Relaxed point defects in CrTi2N3 (Immm)

Each is one defect in a periodic cell, named by the atoms that it adds and removes. Nearby atoms may have rearranged, and its site needn't be the most stable one. Unless it was free, the lattice is the bulk crystal's, which may come from another functional.

One interstitial H atom (Cr9HN27Ti18, net moment 18.7 μB), relaxed in r2SCAN with the lattice free:
55
Lattice="0 8.9143 0.015 -8.9613 -17.8287 -0.03 -13.442 -40.104 6.2796" pbc="T T T"
N -7.476 -10.399 -0.01
Cr -8.957 -8.928 -0.011
N -4.476 -7.449 -0.01
N -1.477 -1.485 0.005
H -8.957 -20.082 1.499
N -11.964 -26.711 2.062
N -11.953 -23.743 2.065
Cr -10.475 -22.316 2.066
N -8.957 -20.903 2.125
N -11.942 -20.816 2.078
Ti -10.584 -19.193 2.129
N -8.957 -17.85 2.087
Ti -10.431 -16.376 2.082
Ti -7.483 -16.376 2.082
N -8.957 -14.835 2.083
N -5.961 -14.829 2.08
Cr -7.439 -13.402 2.081
N -5.972 -11.902 2.093
Ti -4.476 -10.364 2.09
Ti -7.33 -10.279 2.144
N -5.949 -8.882 2.092
Ti -4.476 -7.479 2.092
Cr -4.476 -4.442 2.103
N -13.438 -34.193 4.125
N -16.429 -40.104 4.157
Ti -17.918 -38.681 4.238
N -16.424 -37.115 4.168
Cr -14.939 -35.66 4.165
N -16.426 -34.185 4.168
Ti -14.951 -32.616 4.16
N -13.438 -31.2 4.176
Ti -14.926 -29.761 4.185
Ti -11.949 -29.761 4.185
N -13.438 -28.206 4.176
N -10.451 -28.2 4.183
Cr -11.936 -26.746 4.18
N -10.449 -25.271 4.183
Ti -11.925 -23.702 4.175
Ti -8.957 -23.72 4.189
N -10.446 -22.276 4.187
Cr -8.957 -17.818 4.191
Ti -13.438 -34.276 6.083
N -20.907 -53.482 6.246
Cr -19.418 -49.026 6.249
N -20.907 -47.56 6.263
Ti -19.421 -45.989 6.261
Ti -16.416 -45.989 6.261
N -17.918 -44.557 6.268
Ti -19.419 -43.117 6.268
Ti -16.418 -43.117 6.268
N -17.918 -41.57 6.27
Cr -16.419 -40.112 6.264
N -14.93 -38.646 6.278
Ti -13.438 -37.1 6.274
N -14.929 -35.653 6.276
